Relaxed surfaces of Ca3Ga3Ge2SbO14 (P321)

Miller indices refer to the conventional cell with roughly a = 8.2 Å, c = 5.0 Å. A slab's termination, or an adsorbate's site, needn't be the most stable one. Unless it was free, the lattice is the bulk crystal's, which may come from another functional.

A (10-10) slab (6 Ca, 6 Ga, 4 Ge, 28 O and 2 Sb atoms), relaxed in r2SCAN:
46
Lattice="5.0458 0 0 0 8.1709 0 0 0 29.6594" pbc="T T F"
O 2.959 6.998 7.66
Ca 4.871 6.284 8.531
O 3.159 1.599 8.709
Ge 2.514 8.142 8.848
O 0.862 8.097 9.346
O 3.822 4.345 9.656
Ga 2.723 2.872 9.863
O 1.154 5.386 10.303
O 3.421 7.48 10.332
O 1.069 2.641 10.621
Sb 5.018 4.152 11.225
Ca 0.02 0.585 11.341
Ga 2.49 6.207 11.256
O 3.666 2.62 11.657
O 3.788 5.323 12.248
O 1.468 7.173 12.493
O 1.071 4.247 12.862
Ga 2.457 3.066 13.017
O 1.502 1.549 13.528
O 4.003 0.005 13.706
Ge 2.289 8.146 13.713
Ca 0.001 5.841 14.236
O 3.519 3.402 14.486
O 1.526 7.487 15.174
Ca 5.044 1.756 15.423
Ge 2.757 4.06 15.946
O 1.043 4.09 15.954
O 3.544 5.635 16.132
Ga 2.588 7.151 16.643
O 3.975 0.161 16.797
O 3.578 3.088 17.167
O 1.257 1.237 17.412
O 1.379 6.706 18.003
Ca 5.026 4.67 18.319
Sb 0.028 0.067 18.434
Ga 2.556 2.122 18.404
O 3.977 6.727 19.039
O 1.625 3.395 19.328
O 3.892 1.301 19.357
Ga 2.323 6.958 19.797
O 1.224 0.26 20.004
O 4.183 4.012 20.314
Ge 2.532 4.057 20.812
O 1.887 5.684 20.95
Ca 0.175 2.198 21.129
O 2.087 2.913 21.999

A (11-21) slab (12 Ca, 12 Ga, 8 Ge, 56 O and 4 Sb atoms), relaxed in r2SCAN with the first 39 atoms held:
92
Lattice="9.6033 0 0 -0.8249 9.5678 0 0 0 27.6404" pbc="T T F"
Ge 0.391 3.915 11.503
O 7.12 9.236 11.51
O 8.239 4.106 11.555
O 0.576 2.169 11.698
Ge 4.086 0.965 11.765
Ca 7.303 1.936 11.874
O 5.719 5.385 11.948
Ca 1.302 7.442 11.874
O 8.59 7.038 12.282
Ga 7.487 5.573 12.419
Ga 4.91 7.938 12.419
O 1.293 4.898 12.583
Ca 3.827 4.171 12.742
O 5.248 0.126 12.799
O 3.151 1.892 12.942
O 3.384 7.019 12.958
O 0.238 9.25 13.008
Ga 1.36 1.482 13.24
Sb 7.953 8.669 13.222
O 6.274 7.687 13.626
O 8.35 0.959 13.78
O 5.836 2.871 13.86
O 7.742 5.107 14.202
O 0.992 2.558 14.685
Ge 3.042 6.805 14.678
O 1.287 6.996 14.73
Ge 6.738 3.855 14.941
O 3.227 5.059 14.873
Ca 4.778 0.764 15.049
Ca 0.351 4.826 15.049
O 8.37 8.275 15.124
O 2.463 0.36 15.457
Ga 8.386 1.26 15.594
Ga 0.535 8.463 15.594
O 3.944 7.788 15.758
Ca 6.478 7.06 15.918
O 7.899 3.015 15.974
O 6.86 0.341 16.133
O 5.802 4.782 16.118
O -0.33 6.347 7.759
O 1.479 8.932 7.935
O 5.338 1.418 8.158
O 3.993 6.069 8.512
Ge 0.533 7.586 8.54
Ge 6.966 1.074 8.553
O 6.295 8.949 8.629
O 2.883 3.086 8.767
Ca 8.242 4.677 8.829
Ca 3.471 8.338 8.829
O 8.204 2.105 9.04
Ga 4.618 2.86 9.179
O 5.935 4.135 9.194
Ca 1.491 1.135 9.327
Ga 2.422 4.965 9.29
O 1.71 6.774 9.667
O -0.457 8.6 9.675
O 0.709 4.219 9.798
O 7.048 6.421 9.802
Sb 5.191 5.764 10.037
Ga 7.397 8.201 9.972
O 4.783 7.64 10.637
O 3.601 4.791 10.715
O 2.299 9.565 10.721
O 5.117 2.096 10.896
Sb 1.784 1.986 16.411
O 3.834 2.506 16.399
Ga 4.007 4.379 16.361
O 0.12 1.056 16.828
O 1.6 3.854 17.018
O 8.461 5.813 17.206
O 0.721 8.103 17.442
O 3.854 5.486 17.809
Ge 6.609 0.099 17.865
O 5.944 7.916 17.984
O 4.852 0.232 18.106
Ca 3.067 7.622 18.051
O 2.298 1.455 18.289
Ga 4.061 1.867 18.282
Ca 7.691 3.565 18.283
Ge -0.226 6.831 18.267
O 7.557 1.133 18.826
O 5.21 3.111 18.866
Ga 1.394 4.208 18.949
O 1.168 6.054 19.017
Ca 0.16 0.894 19.123
O 0.029 3.118 19.331
Sb 4.58 4.883 19.492
O 6.549 5.144 19.499
Ga 6.551 6.986 19.462
O 8.293 7.654 19.47
O 2.942 4.074 20.058
O 4.698 6.755 20.11

A (20-21) slab (12 Ca, 12 Ga, 8 Ge, 56 O and 4 Sb atoms), relaxed in r2SCAN with the first 42 atoms held:
92
Lattice="8.1709 0 0 4.0854 12.3252 0 0 0 28.0899" pbc="T T F"
O 2.847 1.616 11.622
O 10.675 8.226 11.583
Ga 9.181 9.324 11.739
Sb 4.085 0.069 11.755
Ca 7.554 0.069 11.755
Ga 5.095 3.138 11.772
O 6.589 4.237 11.927
O 6.932 10.847 11.889
O 5.569 1.373 11.969
Ge 4.085 8.803 12.118
Ca 2.351 5.925 12.193
O 3.84 4.128 12.682
O 4.784 7.348 12.836
O 9.054 3.542 12.918
O 4.085 10.209 13.104
Ga 2.066 2.134 13.204
O 8.171 6.385 13.304
O 0.883 0.726 13.49
O 8.869 9.247 13.572
O 3.84 0.141 13.726
Ca 6.436 10.669 14.215
Ge 8.171 7.791 14.289
O 5.569 2.896 14.439
O 6.589 0.032 14.48
O 2.847 5.748 14.518
Ga 5.095 1.13 14.636
Sb 4.085 4.2 14.652
Ca 7.554 4.2 14.652
Ga 5.095 7.27 14.669
O 2.847 2.653 14.786
O 6.589 8.368 14.824
O 5.569 5.504 14.866
Ge 8.171 0.609 15.015
Ca 10.522 10.056 15.089
O 3.84 8.259 15.579
O 4.784 11.479 15.732
O 9.054 7.674 15.815
O 8.171 2.015 16.001
Ga 10.237 6.266 16.101
O 8.171 10.517 16.201
O 9.054 4.858 16.386
O 4.784 1.053 16.469
O 5.381 4.186 7.541
O 0.608 0.942 7.781
O 4.361 10.121 7.966
O 8.017 4.196 8.102
Ca 6.814 2.384 8.384
Ge 4.1 11.76 8.385
O 9.793 6.868 8.607
O 10.558 12.257 8.679
O 2.709 4.029 8.763
Ga 9.372 5.093 8.82
Sb 8.308 8.268 8.81
Ca 3.627 8.19 8.868
O 9.832 9.472 8.873
Ge 4.431 4.513 8.964
O 7.394 10.147 8.961
Ga 9.163 11.191 9.19
Ca 2.09 1.697 9.357
O 3.898 0.173 9.791
O 4.591 6.068 9.772
O 4.974 3.139 9.944
O 4.893 11.797 10.063
Ga 6.087 10.412 10.255
O 8.18 2.225 10.478
O 5.072 8.886 10.636
O 8.915 5.13 10.684
O 8.045 8.183 10.777
O 9.632 11.046 11.282
Ge 8.177 3.685 11.388
Ca 6.448 6.512 11.374
O 3.878 4.199 16.62
Ca 2.121 2.629 17.043
O 10.712 9.692 17.187
Ga 5.001 5.474 17.322
Ge 8.228 11.908 17.254
Ca 7.564 8.435 17.465
O 6.441 4.349 17.611
O 3.133 6.6 17.592
O 5.586 7.169 17.568
Sb 4.003 8.427 17.624
Ga 5.178 11.477 17.576
O 2.546 0.267 17.696
O 5.548 9.695 17.697
Ca 6.897 1.947 17.924
Ge 8.151 4.862 17.986
O 11.874 12.152 18.422
O 8.227 6.477 18.527
O 8.691 3.31 18.579
Ga 10.741 10.7 18.739
O 9.109 11.564 18.753
O 3.447 9.153 19.416

A (21-31) slab (15 Ca, 15 Ga, 10 Ge, 70 O and 5 Sb atoms), relaxed in r2SCAN with the first 46 atoms held:
115
Lattice="9.6033 0 0 1.8263 12.8556 0 0 0 28.0026" pbc="T T F"
O 3.151 4.117 11.809
Ca 3.953 12.815 11.766
O 5.248 2.37 12.107
Ga 5.735 0.575 12.172
Ga 1.36 3.793 12.199
O 7.742 7.543 12.236
Ge 3.042 9.306 12.278
O 10.89 9.504 12.281
O 8.37 10.841 12.347
O 11.242 12.525 12.262
O 1.063 1.992 12.419
O 5.836 5.293 12.457
Sb 8.778 1.481 12.769
Ga 10.138 11.139 12.756
O 8.35 3.42 12.852
O 3.227 7.662 12.898
O 6.035 12.674 12.921
Ca 9.954 7.48 13.126
O 3.944 10.526 13.082
O 0.992 5.193 13.334
Ge 6.738 6.512 13.261
O 7.099 0.63 13.403
Ca 6.478 9.86 13.416
Ca 4.778 3.544 14.129
O 5.802 7.702 14.172
Ga 8.386 4.159 14.535
O 7.899 5.954 14.47
Ge 3.867 0.035 14.641
O 2.112 0.233 14.644
O 2.463 3.254 14.625
Ga 4.011 7.378 14.562
O 10.393 11.127 14.599
O 9.195 1.569 14.71
O 3.714 5.576 14.782
O 8.487 8.877 14.82
Ga 1.36 1.868 15.119
Sb 1.826 5.066 15.132
O 1.398 7.004 15.215
O 6.86 3.402 15.284
O 5.878 11.247 15.261
O 4.769 1.254 15.445
Ca 3.002 11.064 15.489
Ge 9.389 10.097 15.624
O 3.644 8.777 15.697
Ca 7.303 0.589 15.779
O 9.75 4.214 15.766
O 2.267 0.326 7.595
O 0.853 4.577 8.134
O 2.312 10.596 8.055
Ge 3.151 12.006 8.473
Ca 1.396 2.471 8.731
Ca 5.966 12.838 8.767
O 6.651 10.616 8.856
O 0.329 0.444 9.327
Ca 1.319 9.117 9.457
Ge 10.047 5.437 9.565
O 8.288 5.898 9.844
O 4.301 11.546 9.818
O 5.123 4.141 9.894
O 5.702 7.779 9.897
Ga 5.136 9.675 9.897
O 9.73 11.207 9.945
O 8.628 8.905 10
O 3.238 1.775 10.083
O 1.5 6.728 10.136
Ga 8.427 0.032 10.184
Ga 7.471 7.505 10.306
Sb 7.856 10.671 10.406
O 7.576 12.691 10.479
O 10.018 3.978 10.637
O 3.423 9.036 10.565
Ge 4.176 3.052 10.832
Ca 3.955 6.331 10.76
Ca 7.232 4.02 10.862
O 7.933 1.589 10.977
O 6.22 10.088 11.322
Ca 7.506 7.058 16.519
O 8.465 11.281 16.595
O 10.621 9.561 16.767
Ga 1.356 7.739 16.93
Ga 6.689 10.953 16.861
Ge 6.564 3.7 16.991
O 1.66 1.709 17.064
O 2.268 4.986 17.069
O 4.814 3.977 17.192
Ga 3.946 5.634 17.207
O 5.231 6.904 17.162
O 10.905 12.61 17.205
O 6.378 9.198 17.295
O 6.631 1.997 17.526
Ca 4.034 1.815 17.613
O 7.557 4.89 17.645
O 9.48 6.959 17.629
Sb 4.369 8.682 17.55
O 3.811 10.586 17.61
O 2.881 7.494 17.969
Ge 0.506 0.815 18.105
O 6.128 12.264 18.081
Ca 9.744 4.49 18.211
Ca 10.162 10.715 18.771
O 9.08 2.063 18.934
Ga 7.332 1.492 19.161
Ga 4.458 11.412 19.168
Ga 6.755 9.002 19.337
O 3.231 12.765 19.316
O 4.92 9.227 19.432
Ge 9.357 7.258 19.478
O 7.559 7.456 19.508
O 7.786 10.498 19.455
O 10.147 8.764 19.669
O 5.419 1.409 19.752
Sb 7.202 12.316 19.808
O 9.159 12.598 19.751
O 9.82 5.718 20.023
O 5.574 11.806 20.646
